Relaxed structures from a DFT study of Si on In's site at the In core of the 30° Shockley partial in InP (F-43m)

They can include metastable forms and reference structures, such as a clean host or a free molecule. Learned potentials proposed many of the starting structures, and made any amorphous part.

The defect in the dipole's cell (In287P288Si, charge -1), relaxed in r2SCAN:
576
Lattice="22.3452 -20.4671 0.9988 21.172 20.4671 -0.9253 0 0 16.707" pbc="T T T"
P 13.004 9.797 -0.408
In 27.543 7.224 -0.253
P 27.513 9.777 -0.255
In 15.428 10.65 -0.283
In 29.91 10.638 -0.337
P 15.454 13.22 -0.263
P 17.894 6.392 -0.228
P 25.14 6.377 -0.196
In 20.311 7.23 -0.192
P 20.283 9.786 -0.205
In 22.696 10.631 -0.2
P 22.697 13.187 -0.159
In 25.103 14.037 -0.195
In 17.884 14.051 -0.175
In 25.213 3.824 -0.136
P 17.952 16.612 -0.08
P 25.128 16.591 -0.108
In 20.379 17.474 -0.055
In 15.859 0.442 0.035
In 22.944 0.415 0.022
P 13.521 -0.481 0.141
In 28.011 -2.97 0.23
In 13.549 -3.034 0.295
P 32.988 -3.727 0.364
In 11.178 -6.567 0.487
In 32.949 -6.316 0.479
P 11.226 -4.052 0.498
P 8.74 -7.289 0.624
In 6.347 -3.008 0.744
In 35.423 -2.925 0.862
P 6.386 -0.445 0.878
In 4.052 0.469 0.999
P 42.916 -0.431 1.094
In 40.514 0.428 1.155
P 4.401 3.003 1.248
P 35.618 -0.398 1.319
In 6.857 3.833 1.308
P 6.919 6.392 1.418
In 35.923 3.902 1.536
P 9.971 -0.638 1.643
P 35.97 6.447 1.566
In 9.359 7.209 1.615
P 11.89 2.923 1.718
P 33.528 3.113 1.697
In 31.162 7.249 1.683
P 31.14 9.8 1.721
In 11.792 10.677 1.662
In 14.301 3.826 1.844
P 14.242 6.386 1.761
P 28.769 6.381 1.82
In 16.664 7.237 1.848
P 16.647 9.799 1.818
In 26.311 10.628 1.842
P 26.434 2.968 1.948
In 28.828 3.825 1.887
P 21.525 6.379 1.904
In 23.934 7.225 1.895
P 23.904 9.781 1.885
In 19.069 10.639 1.879
P 19.084 13.2 1.918
P 26.305 13.183 1.879
In 21.5 14.049 1.937
P 31.279 -0.456 1.967
In 26.607 0.417 2.049
P 19.186 2.978 1.954
In 21.597 3.823 1.968
P 21.557 16.608 2.031
In 23.97 17.471 2.004
P 24.202 -0.437 2.097
In 12.243 0.412 2.145
In 19.352 0.428 2.133
P 16.952 -0.427 2.184
P 19.514 -17.482 2.301
In 21.927 -16.619 2.252
P 22 -14.061 2.336
In 24.419 -13.21 2.341
In 21.999 -6.389 2.337
P 21.936 -3.833 2.259
In 17.103 -2.98 2.297
In 24.349 -2.989 2.264
In 17.203 -13.186 2.404
P 24.443 -10.65 2.37
P 17.203 -10.635 2.428
In 19.612 -9.789 2.376
In 26.865 -9.807 2.414
P 19.587 -7.235 2.356
P 26.856 -7.246 2.381
In 14.754 -6.407 2.447
P 14.711 -3.852 2.407
P 29.235 -3.836 2.351
In 31.653 -2.958 2.389
In 33.514 0.653 2.359
In 29.278 -6.396 2.457
In 9.963 -3.102 2.483
P 31.724 -10.679 2.556
In 12.377 -9.825 2.566
P 12.359 -7.276 2.609
P 34.161 -7.211 2.596
In 7.535 -6.44 2.721
In 36.595 -6.397 2.829
P 7.56 -3.889 2.782
In 7.819 0.428 2.81
P 36.657 -3.836 2.929
In 39.102 -3.007 3.025
P 2.95 -0.435 3.102
In 0.557 0.436 3.159
P 39.362 -0.457 3.25
In 36.98 0.381 3.384
P 8.13 2.928 3.379
P 37.094 2.964 3.582
In 10.59 3.724 3.748
P 10.582 6.312 3.725
In 34.776 7.276 3.672
In 32.377 3.986 3.811
P 32.35 6.51 3.795
In 12.997 7.215 3.832
P 13.003 9.792 3.769
In 29.935 10.637 3.825
P 17.885 6.381 3.949
In 27.561 7.234 3.914
P 27.529 9.788 3.917
In 15.427 10.641 3.902
P 15.451 13.207 3.931
P 15.527 2.972 3.97
P 30.038 2.964 3.959
In 17.951 3.822 4.025
In 25.223 3.821 4.033
P 25.158 6.377 3.976
In 20.303 7.226 3.985
P 20.283 9.786 3.968
In 22.697 10.637 3.975
P 22.71 13.197 4.014
In 17.876 14.045 4.013
In 25.121 14.053 3.98
In 30.119 0.387 4.096
P 22.823 2.97 4.06
P 17.937 16.604 4.122
P 25.185 16.615 4.064
In 20.359 17.465 4.133
P 27.735 -0.454 4.189
P 20.598 -0.434 4.205
In 15.661 0.426 4.234
In 22.995 0.419 4.182
P 23.118 -17.475 4.338
In 25.543 -16.614 4.342
In 20.724 -2.986 4.343
In 18.314 -16.623 4.403
P 25.623 -14.056 4.433
In 20.798 -13.206 4.431
P 23.207 -7.242 4.433
In 18.381 -6.391 4.448
P 18.323 -3.838 4.378
P 25.564 -3.847 4.373
In 27.982 -2.997 4.413
P 13.223 -0.437 4.367
P 18.388 -14.063 4.477
In 28.051 -13.211 4.499
P 20.812 -10.647 4.462
P 28.088 -10.647 4.514
In 16.005 -9.795 4.528
In 23.227 -9.8 4.456
P 15.979 -7.246 4.519
In 25.626 -6.403 4.459
P 32.987 -3.727 4.538
In 13.478 -2.986 4.474
P 13.604 -10.652 4.625
In 30.516 -9.797 4.626
P 30.53 -7.221 4.564
In 11.115 -6.362 4.671
In 32.949 -6.315 4.656
P 11.061 -3.772 4.691
P 8.738 -7.275 4.795
In 6.431 -3.001 4.912
In 35.449 -2.969 5.029
P 6.723 -0.441 5.003
In 4.276 0.427 5.139
In 33.588 0.652 5.152
P 42.866 -0.441 5.302
In 40.479 0.431 5.39
P 4.436 2.982 5.413
P 35.827 -0.469 5.512
In 6.879 3.814 5.463
P 6.929 6.379 5.582
In 35.95 3.903 5.684
P 35.98 6.448 5.745
In 9.363 7.205 5.783
In 11.791 10.674 5.836
P 11.84 2.885 5.924
P 33.565 3.103 5.87
P 14.229 6.362 5.942
In 31.145 7.287 5.907
P 31.134 9.829 5.916
In 14.271 3.794 6.034
In 28.816 3.832 6.026
P 28.761 6.389 6
In 16.654 7.221 6.026
P 16.646 9.785 5.998
In 26.311 10.621 6.013
P 19.193 2.977 6.124
P 26.424 2.969 6.129
In 21.603 3.822 6.139
P 21.528 6.377 6.075
In 23.939 7.221 6.062
P 23.904 9.777 6.057
In 19.068 10.629 6.056
P 19.091 13.19 6.094
P 26.3 13.174 6.058
In 21.506 14.046 6.11
P 31.462 -0.384 6.178
P 21.569 16.605 6.2
In 23.98 17.478 6.163
P 16.975 -0.434 6.28
P 24.163 -0.444 6.302
In 19.37 0.427 6.266
In 26.553 0.416 6.273
In 21.917 -16.615 6.434
P 21.927 -3.837 6.447
In 24.338 -2.995 6.447
P 19.504 -17.479 6.482
P 21.997 -14.058 6.514
In 24.413 -13.2 6.52
P 24.443 -10.642 6.547
P 19.583 -7.235 6.542
In 21.994 -6.392 6.519
P 14.712 -3.856 6.535
P 29.254 -3.818 6.523
In 17.104 -2.986 6.454
In 17.21 -13.184 6.578
P 17.205 -10.633 6.613
In 19.613 -9.79 6.557
In 26.867 -9.8 6.594
P 26.863 -7.237 6.558
In 14.76 -6.409 6.606
In 29.286 -6.382 6.631
In 31.673 -2.912 6.56
In 12.096 0.398 6.563
P 31.725 -10.684 6.732
In 12.377 -9.821 6.705
P 12.361 -7.275 6.7
P 34.156 -7.215 6.773
In 7.532 -6.46 6.904
In 9.927 -3.099 6.918
In 36.588 -6.399 7.021
P 7.529 -3.913 6.999
P 36.636 -3.837 7.138
In 39.076 -2.992 7.216
P 2.988 -0.426 7.198
In 7.676 0.446 7.233
In 0.591 0.436 7.292
P 39.278 -0.436 7.482
In 36.888 0.465 7.639
P 8.085 2.965 7.58
P 9.927 -0.63 7.748
P 37.093 3.015 7.771
In 34.763 7.287 7.842
In 10.559 3.744 7.94
P 10.572 6.326 7.905
P 13.004 9.793 7.944
In 32.367 3.886 7.967
P 32.362 6.439 7.972
In 12.994 7.217 8.007
In 29.913 10.635 8.016
P 15.558 2.975 8.143
P 30 3.004 8.132
P 17.895 6.39 8.125
In 27.546 7.224 8.093
P 20.284 9.784 8.146
P 27.515 9.777 8.096
In 15.429 10.639 8.081
In 22.697 10.629 8.149
P 15.459 13.207 8.112
In 30.195 0.462 8.216
P 22.813 2.968 8.241
In 17.968 3.837 8.197
In 25.215 3.82 8.213
P 25.144 6.375 8.155
In 20.312 7.228 8.159
P 22.699 13.185 8.192
In 17.886 14.045 8.185
In 25.105 14.035 8.156
P 25.13 16.59 8.243
P 17.957 16.605 8.285
In 20.383 17.47 8.305
P 20.545 -0.43 8.393
P 27.807 -0.433 8.35
In 15.859 0.442 8.387
In 22.95 0.415 8.377
P 23.131 -17.476 8.505
In 25.556 -16.616 8.501
P 25.574 -3.838 8.548
In 20.705 -2.982 8.523
P 13.521 -0.48 8.494
In 18.329 -16.615 8.59
P 25.627 -14.058 8.6
In 20.802 -13.203 8.612
P 20.818 -10.646 8.64
In 23.232 -9.797 8.635
P 23.215 -7.239 8.611
In 18.365 -6.387 8.628
In 25.633 -6.396 8.634
P 18.298 -3.831 8.558
In 13.549 -3.034 8.648
In 27.991 -2.983 8.578
P 18.393 -14.057 8.656
In 28.058 -13.224 8.666
P 28.088 -10.656 8.689
In 15.987 -9.791 8.705
P 15.957 -7.237 8.7
P 30.524 -7.228 8.739
P 32.964 -3.739 8.714
P 13.576 -10.627 8.802
In 30.515 -9.804 8.802
In 11.178 -6.566 8.841
In 32.942 -6.324 8.832
P 11.226 -4.051 8.851
P 8.741 -7.291 8.977
In 6.348 -3.009 9.094
In 35.397 -2.934 9.213
P 6.388 -0.446 9.231
In 4.054 0.468 9.353
P 42.93 -0.436 9.47
In 40.532 0.423 9.547
P 4.402 3.003 9.601
P 35.578 -0.393 9.687
In 6.857 3.832 9.661
P 6.919 6.391 9.773
In 35.937 3.902 9.878
P 35.97 6.445 9.915
P 9.971 -0.638 9.997
In 9.359 7.208 9.97
In 11.794 10.672 10.014
P 11.89 2.923 10.071
P 33.536 3.114 10.075
P 14.243 6.385 10.114
In 31.151 7.273 10.064
P 31.136 9.818 10.091
In 14.301 3.825 10.197
In 28.808 3.844 10.227
P 28.76 6.397 10.18
In 16.666 7.231 10.203
In 23.933 7.226 10.244
P 16.651 9.793 10.177
P 23.904 9.781 10.236
In 19.072 10.634 10.233
In 26.31 10.629 10.192
P 26.306 13.183 10.231
P 19.185 2.977 10.307
P 26.423 2.971 10.308
In 21.595 3.823 10.319
P 21.524 6.378 10.255
P 19.091 13.194 10.274
In 21.506 14.045 10.291
P 31.28 -0.451 10.359
In 26.593 0.42 10.429
P 21.565 16.603 10.387
In 23.977 17.469 10.358
P 16.951 -0.427 10.537
P 24.193 -0.438 10.465
In 12.243 0.412 10.498
In 19.35 0.428 10.486
In 21.937 -16.619 10.607
P 21.933 -3.834 10.616
In 24.346 -2.99 10.622
P 19.527 -17.485 10.657
P 22.002 -14.061 10.692
In 24.42 -13.21 10.696
P 24.442 -10.65 10.725
In 19.612 -9.79 10.729
P 19.586 -7.235 10.711
P 26.853 -7.246 10.735
In 21.998 -6.389 10.692
P 29.222 -3.838 10.701
In 17.104 -2.98 10.652
In 31.637 -2.965 10.736
In 17.205 -13.187 10.752
P 17.203 -10.636 10.781
In 26.864 -9.807 10.768
In 14.755 -6.404 10.802
In 29.275 -6.399 10.806
P 14.711 -3.85 10.762
In 9.963 -3.102 10.837
In 33.489 0.67 10.76
P 31.725 -10.68 10.913
In 12.376 -9.819 10.923
P 34.163 -7.215 10.946
P 12.359 -7.271 10.965
In 7.535 -6.439 11.072
P 7.56 -3.889 11.134
In 36.59 -6.383 11.19
In 7.82 0.428 11.163
P 36.641 -3.81 11.293
In 39.098 -3.011 11.38
P 2.962 -0.438 11.46
In 0.573 0.437 11.523
P 39.314 -0.457 11.629
In 36.934 0.399 11.737
P 8.131 2.929 11.732
P 37.117 2.967 11.918
In 34.776 7.272 12.02
In 10.591 3.725 12.101
P 10.583 6.312 12.079
P 13.005 9.792 12.123
In 32.361 3.976 12.156
P 32.353 6.496 12.166
In 12.999 7.215 12.186
In 29.927 10.652 12.188
P 15.526 2.972 12.324
P 30.017 2.994 12.309
P 17.886 6.378 12.304
P 25.149 6.383 12.331
In 20.304 7.224 12.339
In 27.549 7.244 12.269
P 20.285 9.783 12.323
P 27.523 9.797 12.273
In 15.428 10.644 12.255
In 22.699 10.634 12.328
P 15.454 13.213 12.282
In 25.124 14.052 12.334
P 22.815 2.971 12.416
In 17.951 3.82 12.379
In 25.211 3.828 12.387
P 22.714 13.194 12.369
In 17.882 14.043 12.365
P 25.189 16.613 12.418
In 22.982 0.421 12.542
In 30.134 0.431 12.452
P 17.942 16.603 12.471
In 20.365 17.464 12.484
P 20.589 -0.436 12.561
P 27.763 -0.439 12.563
In 15.659 0.426 12.588
P 23.125 -17.473 12.696
In 25.549 -16.611 12.697
P 18.321 -3.841 12.733
P 25.574 -3.837 12.73
In 20.722 -2.988 12.699
P 13.221 -0.436 12.722
In 18.34 -16.617 12.753
P 18.388 -14.06 12.829
P 25.626 -14.053 12.789
In 20.799 -13.203 12.786
P 20.813 -10.645 12.817
In 23.229 -9.795 12.811
P 23.213 -7.237 12.789
In 18.38 -6.394 12.803
In 25.633 -6.395 12.815
In 13.478 -2.985 12.828
In 27.992 -2.985 12.77
In 28.053 -13.208 12.854
P 28.088 -10.643 12.868
In 16.003 -9.799 12.882
P 15.977 -7.25 12.874
P 30.528 -7.217 12.915
P 32.972 -3.746 12.871
P 13.602 -10.657 12.979
In 30.516 -9.795 12.981
In 11.114 -6.359 13.027
In 32.95 -6.335 13.007
P 11.06 -3.77 13.046
P 8.734 -7.263 13.153
In 6.433 -3 13.265
In 35.389 -2.922 13.362
P 6.73 -0.441 13.357
In 4.286 0.429 13.495
Si 33.561 0.703 13.487
P 42.861 -0.441 13.652
In 40.478 0.439 13.738
P 4.44 2.984 13.768
In 6.882 3.817 13.817
P 35.558 -0.329 13.853
P 6.932 6.382 13.936
In 35.955 3.851 14.013
P 35.952 6.401 14.093
In 9.365 7.209 14.137
P 33.57 2.9 14.155
In 11.796 10.677 14.19
P 11.841 2.886 14.278
P 14.229 6.363 14.297
In 31.138 7.292 14.262
P 16.647 9.786 14.349
P 31.131 9.831 14.27
P 31.674 -0.276 14.443
In 14.271 3.795 14.388
In 28.796 3.849 14.379
P 21.525 6.378 14.431
P 28.752 6.401 14.354
In 16.654 7.222 14.379
In 23.934 7.224 14.42
P 23.901 9.779 14.414
In 19.07 10.629 14.409
In 26.308 10.624 14.372
P 19.093 13.189 14.447
P 26.298 13.176 14.415
P 19.19 2.977 14.48
P 26.412 2.974 14.481
In 21.599 3.823 14.496
In 21.508 14.045 14.463
In 23.982 17.478 14.516
P 16.97 -0.436 14.634
In 19.364 0.427 14.621
In 26.546 0.423 14.629
P 21.571 16.605 14.552
P 24.161 -0.443 14.655
P 19.511 -17.473 14.839
In 21.925 -16.608 14.789
P 21.929 -3.839 14.801
In 17.102 -2.987 14.808
In 24.341 -2.994 14.803
P 22.001 -14.051 14.868
In 17.19 -13.21 14.93
In 24.419 -13.191 14.874
P 24.453 -10.63 14.901
In 19.605 -9.8 14.911
In 26.878 -9.779 14.948
P 19.58 -7.243 14.896
P 26.887 -7.211 14.912
In 21.993 -6.395 14.873
P 14.711 -3.859 14.888
P 29.306 -3.757 14.877
In 31.745 -2.872 14.909
In 12.098 0.4 14.918
P 17.194 -10.654 14.965
In 14.759 -6.411 14.959
In 29.314 -6.342 14.986
P 31.728 -10.679 15.085
In 12.375 -9.824 15.059
P 12.36 -7.278 15.054
P 34.161 -7.21 15.126
In 7.528 -6.454 15.263
In 9.926 -3.098 15.273
In 36.585 -6.365 15.353
P 7.528 -3.908 15.356
P 36.623 -3.787 15.453
P 2.991 -0.426 15.548
In 39.078 -2.982 15.555
In 0.596 0.438 15.637
In 7.677 0.448 15.589
P 39.22 -0.421 15.792
P 8.086 2.967 15.934
In 36.829 0.489 15.977
P 9.928 -0.629 16.102
P 37.082 3.029 16.125
In 34.763 7.272 16.196
In 10.561 3.746 16.294
In 32.383 3.823 16.291
P 10.573 6.327 16.258
P 32.373 6.388 16.286
In 12.995 7.22 16.362
In 30.257 0.476 16.539
P 15.557 2.976 16.497
P 29.998 3.005 16.464
P 22.812 2.968 16.596
In 17.967 3.838 16.552
P 20.541 -0.432 16.745
P 27.851 -0.422 16.668
P 23.132 -17.474 16.86
In 18.325 -16.608 16.94
In 25.558 -16.613 16.855
P 18.297 -3.834 16.911
P 25.592 -3.828 16.899
In 20.703 -2.984 16.875
P 18.387 -14.053 17.01
P 25.629 -14.054 16.953
In 20.799 -13.2 16.964
In 28.06 -13.218 17.019
P 20.819 -10.643 16.993
P 28.092 -10.65 17.041
In 23.234 -9.793 16.987
P 23.222 -7.235 16.963
In 18.363 -6.39 16.98
In 25.641 -6.388 16.987
In 15.985 -9.799 17.058
P 15.956 -7.244 17.052
P 30.531 -7.216 17.093
P 13.575 -10.641 17.152
In 30.518 -9.795 17.153
